Relaxed structures from a DFT study of an O vacancy near the interface of amorphous Al2O3 on amorphous InGaZnO4

They can include metastable forms and reference structures, such as a clean host or a free molecule. Learned potentials proposed many of the starting structures, and made any amorphous part.

A periodic cell (Al52Ga20In20O157Zn20), relaxed in r2SCAN:
269
Lattice="11 0 0 0 11 0 0 0 25.6374" pbc="T T T"
O 0.285 9.887 0.25
Ga 8.356 3.882 0.342
O 7.677 9.47 0.287
In 2.634 3.902 0.543
Zn 3.567 0.48 0.709
O 5.767 7.223 0.736
Zn 7.184 0.261 0.903
Ga 5.69 5.305 1.103
In 3.634 7.563 1.079
O 5.815 3.236 1.174
O 9.06 5.47 1.24
In 0.094 6.111 1.168
O 1.46 7.7 1.151
O 3.845 5.417 1.306
In 9.403 8.844 1.289
O 9.079 2.78 1.629
Zn 10.997 2.868 1.636
O 3.111 2.142 1.711
O 3.249 9.824 1.692
O 0.343 0.956 1.764
Zn 1.359 9.584 1.901
O 1.006 4.402 2.175
O 5.728 0.298 2.398
O 8.613 10.792 2.493
Ga 5.658 2.133 2.573
O 6.344 5.527 2.92
Ga 10.277 0.305 3.1
Zn 8.39 5.654 3.054
O 4.256 7.699 3.12
Ga 2.802 1.996 3.506
Zn 8.782 2.775 3.521
O 0.235 9.725 3.515
O 0.684 6.671 3.58
In 4.183 9.895 3.568
O 7.034 2.131 3.843
O 4.521 2.765 3.929
Ga 10.229 7.947 3.9
Ga 1.217 4.87 3.986
Zn 4.899 4.796 4.074
Zn 2.615 7.173 4.071
In 6.154 7.399 4.149
In 7.305 10.961 4.215
O 9.32 4.431 4.321
O 2.837 0.38 4.359
O 1.605 3.022 4.402
O 8.311 7.225 4.357
O 10.043 1.445 4.544
O 5.948 9.425 4.545
O 3.075 5.299 4.581
Zn 1.412 10.063 5.028
O 2.843 8.777 5.095
Ga 5.705 2.457 5.486
Zn 0.079 2.874 5.644
O 6.207 4.256 5.565
O 8.69 10.103 5.598
O 10.634 8.161 5.708
O 0.745 4.897 5.901
O 6.633 0.978 6.028
O 5.264 6.848 6.024
In 8.386 4.619 6.12
In 2.705 4.066 6.373
In 9.724 0.55 6.633
O 4.101 2.359 6.551
Zn 0.239 6.573 6.639
In 8.727 8.277 6.69
O 0.789 10.75 6.745
In 3.949 8.251 6.803
Zn 2.737 0.893 6.913
O 9.561 2.723 6.989
O 1.416 2.527 7.167
O 4.169 10.359 7.218
Zn 5.646 5.388 7.329
O 9.259 6.238 7.262
O 1.74 7.633 7.546
In 6.374 10.816 7.699
O 7.014 8.799 7.791
O 7.34 4.36 7.905
Ga 0.812 9.246 7.854
O 3.964 4.531 7.993
O 8.446 0.402 8.348
Ga 4.344 2.702 8.498
O 10.11 8.865 8.476
In 8.017 2.515 8.621
O 5.996 1.844 8.656
In 0.219 3.106 8.798
O 4.163 8.282 8.935
O 3.277 1.14 8.99
Zn 8.428 5.544 9.026
Ga 3.825 10.182 9.105
O 5.91 6.112 9.243
O 1.926 9.741 9.308
O 10.9 1.136 9.432
Zn 2.247 7.532 9.492
In 6.253 8.153 9.635
O 9.425 3.853 9.651
O 5.607 10.364 9.815
Zn 1.625 0.555 9.966
O 1.665 3.939 10.007
Ga 9.97 7.912 10.081
O 8.29 7.086 10.211
O 4.483 3.401 10.343
Ga 4.666 5.271 10.289
In 9.373 0.167 10.395
O 0.466 6.92 10.363
Zn 5.96 1.294 10.549
O 7.918 1.667 10.681
O 3.185 6.395 10.736
Ga 2.836 3.025 11.185
O 9.755 9.348 11.279
O 2.146 1.39 11.605
In 1.184 5.352 11.61
In 9.157 3.002 11.716
O 3.383 9.317 11.804
O 5.41 5.895 11.982
Zn 7.478 6.34 11.955
Ga 4.209 7.48 11.96
O 5.895 8.45 11.965
O 5.17 1.2 12.266
O 10.98 3.643 12.277
O 8.118 4.63 12.439
Zn 4.988 10.298 12.352
O 10.083 0.993 12.49
O 2.807 4.222 12.556
Ga 0.897 1.232 12.928
Ga 9.8 8.916 13.087
O 8.296 7.766 13.223
Ga 2.28 9.093 13.286
Zn 4.355 4.872 13.419
O 0.541 8.258 13.407
O 3.25 7.324 13.497
O 0.536 5.611 13.63
Ga 5.948 2.01 13.681
O 7.812 2.185 13.733
Ga 6.682 8.444 13.781
O 1.51 10.74 13.84
O 5.881 3.818 14.001
Al 0.067 3.978 14.082
Al 7.74 4.08 14.071
O 6.254 10.199 14.061
O 0.85 2.383 14.324
Al 0.639 6.973 14.649
O 9.52 9.971 14.559
In 9.326 1.09 14.761
O 9.421 3.787 14.847
O 7.461 5.592 15.05
O 3.095 9.228 15.075
O 5.729 7.612 15.227
O 4.132 5.688 15.336
Al 3.639 7.505 15.314
O 5.346 1.453 15.381
O 10.203 7.255 15.614
Al 1.928 10.446 15.587
O 1.975 6.76 15.73
Al 6.199 10.927 15.675
O 3.073 3.376 15.791
Al 5.826 5.709 15.841
O 0.684 4.241 15.993
Al 9.831 9.003 16.046
Al 1.4 2.491 16.059
Al 2.461 5.032 16.064
Al 8.64 6.505 16.062
O 7.849 0.311 16.213
O 2.255 0.98 16.292
O 8.184 8.274 16.337
Al 4.604 2.761 16.406
O 0.473 9.682 16.357
O 10.522 1.863 16.484
Al 9.802 3.56 16.672
O 5.747 4.112 16.779
O 5.535 9.753 16.8
Al 6.522 8.231 16.943
O 8.073 2.808 17.246
O 8.938 5.144 17.19
O 3.964 7.661 17.288
O 6.67 6.403 17.37
Al 7.283 4.326 17.634
O 2.75 10.167 17.717
Al 7.915 1.145 17.776
O 2.522 5.195 17.838
O 4.308 1.941 17.929
Al 4.2 9.305 17.864
O 1.549 2.58 18.039
Al 2.649 1.047 18.143
Al 1.004 9.59 18.07
Al 2.741 6.862 18.332
O 10.335 3.516 18.489
O 1.388 7.947 18.542
O 6.499 0.536 18.647
Al 10.899 1.788 18.647
O 10.206 9.104 18.561
Al 1.18 4.292 18.671
O 6.764 8.506 18.721
O 0.888 0.21 18.829
O 9.334 0.816 18.767
O 0.146 5.744 18.903
Al 9.477 5.05 19.215
Al 7.223 6.791 19.161
O 7.483 4.75 19.339
O 8.965 6.839 19.318
Al 10.72 7.445 19.273
Al 5.139 1.525 19.481
O 4.571 9.343 19.646
Al 9.501 10.305 19.671
Al 6.401 9.972 19.809
O 3.351 0.904 19.897
O 3.471 6.727 19.944
O 0.475 1.924 20.44
O 1.909 4.226 20.363
O 5.968 6.392 20.363
O 6.017 2.807 20.48
O 8.013 10.177 20.526
Al 1.009 0.204 20.721
Al 6.178 4.63 20.824
Al 4.858 7.765 20.75
O 5.583 0.359 20.881
O 9.785 4.711 20.94
O 2.107 9.76 20.864
O 0.135 7.488 21
Al 3.789 10.497 20.962
Al 2.97 5.472 21.079
O 10.476 10.383 21.091
Al 1.321 2.981 21.505
O 6.221 8.778 21.468
O 4.404 4.583 21.667
Al 0.063 5.793 21.809
Al 1.689 8.179 21.791
Al 6.627 1.657 21.854
O 3.64 8.198 22.032
O 1.829 6.266 22.167
Al 7.614 9.612 22.158
O 8.292 2.362 22.309
O 7.212 4.868 22.34
Al 8.911 4.22 22.42
O 1.039 0.497 22.531
O 2.724 2.47 22.539
O 0.414 3.945 22.646
O 3.904 10.924 22.781
Al 10.633 10.262 22.884
O 6.997 0.099 23.013
Al 4.181 3.379 22.957
O 9.096 9.084 22.996
O 9.779 5.948 23.07
O 5.643 2.398 23.161
Al 2.504 0.851 23.337
O 0.803 8.883 23.276
O 5.057 6.418 23.686
Al 4.192 7.9 23.662
Al 6.633 5.785 23.757
Al 9.33 7.477 23.786
Al 5.382 10.815 23.792
Al 8.724 1.739 23.934
O 10.028 0.547 24.187
O 7.626 7.197 24.225
O 9.342 3.58 24.278
O 5.415 9.107 24.282
Al 0.155 3.887 24.353
O 4.106 3.461 24.724
O 2.868 8.089 24.779
O 2.166 0.517 24.991
Al 1.068 8.421 25.023
Al 5.724 2.546 25.07
O 7.521 1.931 25.238
O 6.802 4.705 25.196
O 1.072 5.092 25.218
O 10.375 7.591 25.21
O 5.192 0.78 25.266
Al 6.627 8.25 25.263
O 0.606 2.532 25.368
Al 0.448 0.694 25.529

A periodic cell (Al52Ga20In20O157Zn20, charge +2), relaxed in r2SCAN:
269
Lattice="11 0 0 0 11 0 0 0 25.6374" pbc="T T T"
O 7.504 9.582 0.115
O 0.565 9.996 0.153
In 9.483 9.825 0.407
Zn 6.8 0.301 0.54
In 2.59 3.956 0.505
Ga 8.405 4.166 0.476
Zn 3.507 0.573 0.636
O 5.739 7.268 0.76
Ga 5.668 5.348 1.117
In 3.607 7.547 1.085
O 5.679 3.269 1.151
O 1.434 7.763 1.174
O 3.821 5.443 1.318
In 0.092 6.202 1.31
O 9.063 5.696 1.444
O 3.374 9.806 1.472
O 9.078 2.931 1.638
O 3.048 2.185 1.657
Zn 10.994 2.888 1.707
O 0.414 0.971 1.804
Zn 1.504 9.633 1.886
O 1.029 4.426 2.19
O 5.845 0.328 2.254
O 8.928 10.49 2.401
Ga 5.832 2.154 2.542
O 6.371 5.514 2.928
O 4.289 7.794 3.137
Ga 10.441 0.175 3.157
In 4.498 9.953 3.216
Zn 8.495 5.667 3.288
Ga 2.845 2.017 3.447
Zn 8.891 2.76 3.544
O 0.459 6.584 3.557
O 0.56 9.722 3.61
O 7.191 2.019 3.771
O 4.61 2.632 3.897
O 3.093 0.286 4.049
Zn 5.013 4.606 4.018
Ga 1.264 4.876 3.982
In 7.506 10.904 4.104
In 6.13 7.324 4.228
O 6.152 9.364 4.301
O 1.606 2.937 4.426
O 10.08 1.368 4.505
O 9.423 4.346 4.455
O 3.145 5.07 4.472
Zn 3.29 6.934 4.502
Ga 0.552 8.084 4.557
O 7.979 6.734 4.984
Zn 1.881 10.379 5.129
O 2.339 8.434 5.213
O 8.805 9.997 5.506
Ga 5.594 2.309 5.56
O 6.127 4.118 5.607
Zn 10.979 3.003 5.658
O 6.492 0.775 5.869
O 0.85 4.947 5.888
O 4.874 6.823 5.965
In 8.288 4.757 6.132
O 10.734 8.151 6.17
In 2.688 3.918 6.35
In 9.761 0.525 6.545
O 3.998 2.19 6.583
In 8.646 8.161 6.627
O 0.839 10.708 6.732
O 9.51 2.657 6.957
Zn 0.232 6.367 7.026
In 3.69 8.138 7.066
Zn 2.53 0.896 7.241
O 1.306 2.518 7.206
O 3.982 10.238 7.232
Zn 5.564 5.321 7.351
O 9.33 6.189 7.451
In 6.296 10.726 7.616
O 6.947 8.696 7.721
O 1.704 7.5 7.789
Ga 0.68 9.132 7.809
O 3.918 4.429 7.937
O 7.31 4.376 7.918
O 8.37 0.351 8.139
Ga 4.351 2.662 8.542
O 5.996 1.799 8.591
In 8.009 2.482 8.569
O 10.023 8.999 8.687
In 0.187 3.038 8.907
O 3.268 1.091 9.106
Zn 8.43 5.461 9.13
O 4.137 8.281 9.118
O 5.794 6.105 9.194
Ga 3.802 10.159 9.194
O 1.853 9.693 9.289
O 10.883 1.047 9.447
O 9.371 3.759 9.68
Zn 2.142 7.645 9.75
In 6.261 8.112 9.656
O 5.662 10.335 9.714
O 1.671 3.902 10.017
In 9.304 10.876 10.013
Zn 1.552 0.41 10.116
Ga 9.904 7.879 10.221
O 4.486 3.398 10.332
Ga 4.636 5.268 10.342
O 8.22 7.051 10.252
O 0.387 6.877 10.445
Zn 6.055 1.168 10.522
O 8.004 1.464 10.586
O 3.143 6.375 10.803
Ga 2.852 2.978 11.186
O 9.698 9.353 11.364
O 2.1 1.381 11.63
In 1.183 5.297 11.641
In 9.126 2.801 11.779
O 3.36 9.335 11.768
O 5.418 5.901 11.989
Zn 7.496 6.276 12.028
Ga 4.216 7.484 11.967
O 5.88 8.469 11.962
O 5.176 1.189 12.208
O 10.919 3.645 12.268
O 8.104 4.531 12.402
Zn 4.952 10.297 12.432
O 2.83 4.183 12.542
O 10.086 1.018 12.742
Ga 0.902 1.268 13.007
Ga 9.791 8.949 13.182
O 8.303 7.736 13.256
Ga 2.277 9.093 13.281
Zn 4.337 4.865 13.435
O 0.544 8.266 13.413
O 3.245 7.346 13.494
Ga 5.916 2.012 13.648
O 7.779 2.165 13.72
O 0.59 5.597 13.674
Ga 6.692 8.438 13.777
O 1.565 10.758 13.826
O 5.862 3.813 13.999
O 6.244 10.193 14.045
Al 0.045 3.978 14.06
Al 7.73 4.045 14.059
O 0.962 2.486 14.336
Al 0.663 6.991 14.665
O 9.512 9.928 14.691
In 9.306 1.051 14.786
O 9.422 3.777 14.844
O 7.465 5.572 15.033
O 3.18 9.263 15.044
O 5.734 7.604 15.216
O 5.304 1.445 15.344
O 4.132 5.701 15.322
Al 3.669 7.526 15.304
Al 2.006 10.479 15.543
Al 6.178 10.932 15.649
O 10.247 7.248 15.658
O 3.083 3.41 15.81
Al 5.827 5.702 15.823
O 2.001 6.797 15.757
Al 8.671 6.498 16.002
Al 1.429 2.523 16.068
O 0.673 4.263 16.091
Al 2.468 5.058 16.069
O 7.805 0.35 16.198
Al 9.877 8.98 16.207
O 2.297 1.008 16.276
O 8.184 8.223 16.333
O 0.587 9.663 16.28
Al 4.614 2.77 16.384
O 10.547 1.872 16.495
Al 9.823 3.581 16.66
O 5.756 4.107 16.754
O 5.571 9.748 16.789
Al 6.533 8.208 16.925
O 8.081 2.838 17.243
O 8.943 5.168 17.183
O 3.979 7.677 17.282
O 6.631 6.38 17.383
Al 7.283 4.359 17.61
Al 7.884 1.181 17.748
O 2.822 10.206 17.715
O 2.539 5.209 17.849
O 4.347 1.969 17.928
Al 4.247 9.311 17.852
O 1.561 2.578 18.037
Al 1.095 9.62 17.966
Al 2.692 1.083 18.11
Al 2.733 6.886 18.29
O 10.13 9.092 18.268
O 10.336 3.525 18.495
O 1.387 7.995 18.518
Al 10.889 1.776 18.556
Al 1.149 4.301 18.594
O 0.891 0.199 18.748
O 6.504 0.537 18.651
O 9.321 0.804 18.695
O 6.76 8.504 18.715
O 0.14 5.778 18.839
Al 7.219 6.787 19.145
Al 10.712 7.472 19.148
Al 9.473 5.079 19.162
O 7.509 4.768 19.33
O 8.967 6.881 19.308
Al 5.174 1.549 19.478
Al 9.45 10.251 19.488
O 4.579 9.34 19.646
Al 6.403 9.978 19.79
O 3.339 0.939 19.878
O 3.432 6.746 19.926
O 1.807 4.202 20.33
O 0.411 1.857 20.413
O 5.975 6.375 20.372
O 6.103 2.795 20.499
O 8.037 10.174 20.497
Al 1.004 0.173 20.6
Al 4.871 7.75 20.727
Al 6.238 4.619 20.826
O 10.538 10.19 20.824
O 5.574 0.363 20.876
O 9.809 4.798 20.909
O 0.155 7.579 20.891
O 2.139 9.762 20.856
Al 3.801 10.535 20.895
Al 2.941 5.409 20.979
Al 1.148 3.003 21.462
O 6.228 8.773 21.459
O 4.373 4.547 21.604
Al 10.995 5.962 21.683
Al 1.802 8.089 21.676
Al 6.658 1.661 21.904
O 3.645 8.101 22.024
O 1.771 6.184 22.07
Al 7.602 9.634 22.125
O 7.309 4.838 22.346
Al 9.058 4.148 22.407
O 0.846 0.342 22.538
O 8.353 2.344 22.461
O 2.574 2.469 22.475
Al 10.748 9.899 22.533
O 0.094 3.702 22.695
O 3.805 10.922 22.708
Al 4.088 3.349 22.883
O 6.927 0.065 22.996
O 9.142 9.129 22.972
O 5.581 2.417 23.124
O 9.889 6.021 23.094
Al 2.374 0.83 23.212
O 0.851 8.674 23.202
Al 6.695 5.762 23.738
O 5.111 6.372 23.706
Al 4.175 7.804 23.65
Al 5.281 10.77 23.689
Al 9.339 7.499 23.817
Al 8.723 1.907 24.17
O 7.633 7.233 24.184
O 5.321 9.079 24.237
Al 0.108 4.016 24.405
O 9.303 3.704 24.471
O 4.035 3.512 24.654
O 9.866 0.69 24.803
O 2.852 7.957 24.766
O 2.185 0.716 24.897
Al 5.621 2.588 25.021
Al 1.11 8.374 25
O 5.093 0.783 25.152
O 7.353 1.974 25.245
O 0.986 5.274 25.234
Al 6.553 8.23 25.204
O 6.85 4.824 25.287
O 10.27 7.859 25.279
O 0.686 2.71 25.449
Al 0.554 0.875 25.568

A periodic cell (Al52Ga20In20O157Zn20, charge +1, net moment 1 μB), relaxed in r2SCAN:
269
Lattice="11 0 0 0 11 0 0 0 25.6374" pbc="T T T"
O 7.558 9.521 0.176
O 0.367 9.938 0.19
Ga 8.368 3.953 0.353
In 2.609 3.913 0.491
Zn 6.88 0.265 0.648
Zn 3.559 0.522 0.688
O 5.748 7.209 0.717
In 9.451 9.263 0.862
Ga 5.672 5.299 1.098
In 3.618 7.532 1.055
O 1.404 7.736 1.122
O 5.771 3.215 1.157
In 0.085 6.122 1.212
O 3.822 5.407 1.284
O 9.048 5.556 1.301
O 9.088 2.837 1.61
Zn 0.005 2.867 1.637
O 3.352 9.783 1.573
O 0.34 0.949 1.716
O 3.051 2.167 1.657
Zn 1.479 9.635 1.85
O 0.994 4.409 2.18
O 5.788 0.268 2.327
O 8.83 10.516 2.464
Ga 5.791 2.106 2.563
O 6.35 5.481 2.892
Ga 10.384 0.252 3.117
Zn 8.377 5.648 3.129
O 4.265 7.666 3.091
Ga 2.834 2.002 3.458
Zn 8.868 2.793 3.535
O 0.426 9.702 3.509
In 4.274 9.848 3.476
O 0.884 6.671 3.58
O 7.178 2.016 3.773
O 4.589 2.653 3.898
Zn 4.943 4.663 4.029
Ga 1.296 4.826 3.984
Ga 10.656 8.005 4.008
O 2.89 0.313 4.12
In 7.37 10.882 4.133
Zn 2.773 7.104 4.192
In 6.02 7.279 4.283
O 1.621 2.97 4.405
O 9.389 4.429 4.354
O 6.032 9.339 4.426
O 10.101 1.419 4.495
O 3.145 5.201 4.548
O 7.984 6.818 4.872
O 2.919 8.769 5.115
Zn 1.62 10.175 5.072
Ga 5.655 2.377 5.538
O 6.17 4.168 5.54
O 8.768 10.035 5.486
Zn 0.059 2.959 5.681
O 10.664 8.114 5.809
O 6.538 0.844 5.919
O 0.819 4.917 5.885
In 8.268 4.912 6.023
O 5.082 6.79 6.121
In 2.738 4.027 6.391
In 9.746 0.526 6.534
O 4.072 2.296 6.583
In 8.671 8.224 6.637
O 0.814 10.734 6.74
Zn 0.263 6.513 6.784
In 3.861 8.247 6.925
O 9.631 2.622 7.01
Zn 2.666 0.915 7.136
O 1.42 2.53 7.194
O 4.096 10.359 7.294
Zn 5.62 5.378 7.409
O 9.358 6.271 7.383
O 1.727 7.648 7.614
In 6.314 10.793 7.668
O 7.378 4.418 7.84
O 6.994 8.77 7.77
Ga 0.789 9.263 7.9
O 3.961 4.489 8.007
O 8.394 0.38 8.174
In 8.042 2.533 8.54
O 6.027 1.858 8.622
Ga 4.364 2.701 8.557
O 10.079 8.993 8.581
In 0.215 3.042 8.844
O 4.168 8.293 9.034
O 3.288 1.146 9.107
Zn 8.489 5.503 9.065
Ga 3.837 10.185 9.209
O 5.899 6.094 9.289
O 1.918 9.736 9.349
O 10.917 1.072 9.479
Zn 2.235 7.566 9.582
O 9.409 3.799 9.653
In 6.279 8.133 9.66
O 5.664 10.369 9.787
O 1.681 3.893 10.015
Zn 1.609 0.492 10.114
Ga 9.967 7.892 10.128
In 9.315 10.951 10.057
O 8.29 7.071 10.226
O 4.515 3.405 10.375
Ga 4.682 5.271 10.381
O 0.46 6.896 10.358
Zn 6.056 1.25 10.542
O 8.01 1.529 10.59
O 3.186 6.396 10.777
Ga 2.863 2.996 11.202
O 9.753 9.359 11.292
In 1.189 5.319 11.608
O 2.15 1.388 11.681
In 9.153 2.855 11.751
O 3.38 9.361 11.804
O 5.424 5.924 12.037
Zn 7.516 6.298 11.988
Ga 4.215 7.508 11.975
O 5.891 8.48 11.954
O 5.191 1.217 12.231
O 10.94 3.666 12.261
O 8.105 4.553 12.397
Zn 4.985 10.322 12.402
O 2.832 4.225 12.539
O 10.093 1.039 12.709
Ga 0.911 1.26 13.02
Ga 9.797 8.948 13.104
O 8.302 7.762 13.214
Ga 2.283 9.122 13.304
O 0.543 8.278 13.398
Zn 4.338 4.887 13.45
O 3.247 7.365 13.504
O 0.583 5.614 13.639
Ga 5.924 2.034 13.671
O 7.783 2.186 13.729
Ga 6.69 8.447 13.767
O 1.523 10.754 13.887
O 5.868 3.835 14.017
Al 0.055 3.995 14.057
Al 7.738 4.07 14.055
O 6.249 10.202 14.054
O 0.962 2.494 14.332
Al 0.652 6.992 14.639
O 9.495 9.947 14.596
In 9.309 1.078 14.77
O 9.426 3.797 14.836
O 7.468 5.594 15.033
O 3.128 9.256 15.088
O 5.74 7.622 15.219
O 4.129 5.713 15.338
Al 3.648 7.528 15.318
O 5.32 1.46 15.365
O 10.214 7.253 15.607
Al 1.954 10.459 15.624
O 1.978 6.793 15.741
Al 6.187 10.942 15.661
O 3.075 3.415 15.815
Al 5.83 5.712 15.826
Al 8.651 6.506 16.04
Al 1.412 2.528 16.073
O 0.667 4.273 16.066
Al 2.453 5.063 16.074
Al 9.841 8.992 16.072
O 7.83 0.328 16.209
O 2.261 1.01 16.301
Al 4.604 2.777 16.398
O 8.192 8.26 16.354
O 0.487 9.682 16.359
O 10.534 1.878 16.477
Al 9.821 3.583 16.66
O 5.75 4.12 16.769
O 5.542 9.766 16.793
Al 6.521 8.235 16.93
O 8.078 2.824 17.236
O 8.935 5.16 17.188
O 3.966 7.681 17.284
O 6.652 6.407 17.367
Al 7.284 4.338 17.618
O 2.746 10.187 17.71
Al 7.907 1.165 17.764
O 2.523 5.222 17.847
Al 4.2 9.326 17.843
O 4.312 1.96 17.924
Al 2.651 1.075 18.136
O 1.546 2.593 18.054
Al 1.002 9.604 18.068
Al 2.736 6.889 18.318
O 10.326 3.529 18.495
O 10.189 9.112 18.533
O 6.495 0.551 18.643
Al 10.89 1.801 18.627
Al 1.16 4.316 18.634
O 1.383 7.969 18.559
O 6.747 8.517 18.715
O 0.873 0.217 18.83
O 9.324 0.828 18.756
O 0.13 5.765 18.893
Al 7.213 6.804 19.143
Al 9.464 5.066 19.198
O 7.476 4.759 19.33
O 8.951 6.855 19.32
Al 10.702 7.459 19.258
Al 5.139 1.544 19.468
O 4.561 9.364 19.634
Al 9.488 10.313 19.645
Al 6.392 9.993 19.782
O 3.344 0.926 19.887
O 3.471 6.75 19.928
O 1.882 4.252 20.343
O 0.45 1.928 20.445
O 5.97 6.408 20.362
O 6.021 2.819 20.472
O 8.003 10.182 20.51
Al 0.983 0.215 20.71
Al 4.853 7.78 20.725
Al 6.181 4.644 20.794
O 5.578 0.375 20.874
O 9.768 4.744 20.937
O 2.089 9.778 20.861
Al 3.773 10.511 20.924
Al 2.961 5.486 21.042
O 0.114 7.505 20.991
O 10.456 10.378 21.078
Al 1.298 3.011 21.473
O 6.199 8.793 21.474
O 4.396 4.6 21.636
Al 6.623 1.669 21.835
Al 0.057 5.813 21.784
Al 1.68 8.18 21.756
O 3.62 8.198 22.009
O 1.821 6.274 22.143
Al 7.598 9.627 22.134
O 8.299 2.365 22.311
O 7.215 4.866 22.328
Al 8.907 4.205 22.395
O 1.001 0.488 22.543
O 2.702 2.484 22.502
O 0.39 3.953 22.634
O 3.871 10.932 22.74
Al 4.165 3.391 22.91
Al 10.623 10.257 22.861
O 6.979 0.103 23.002
O 9.075 9.11 23.006
O 5.633 2.42 23.134
O 9.82 5.966 23.101
Al 2.488 0.873 23.29
O 0.771 8.856 23.265
Al 4.161 7.877 23.627
Al 6.625 5.772 23.735
O 5.054 6.415 23.692
Al 5.346 10.8 23.719
Al 9.304 7.489 23.757
Al 8.715 1.764 23.945
O 10.007 0.55 24.234
O 7.609 7.193 24.196
O 9.325 3.604 24.291
Al 0.128 3.959 24.336
O 5.352 9.104 24.255
O 4.092 3.49 24.681
O 2.843 8.031 24.756
O 2.185 0.576 24.957
Al 5.71 2.592 25.027
Al 1.082 8.398 24.989
O 5.172 0.787 25.203
O 7.484 1.938 25.211
O 6.799 4.705 25.196
O 1.028 5.167 25.218
Al 6.56 8.218 25.206
O 0.624 2.603 25.349
O 10.271 7.697 25.256
Al 0.483 0.774 25.479
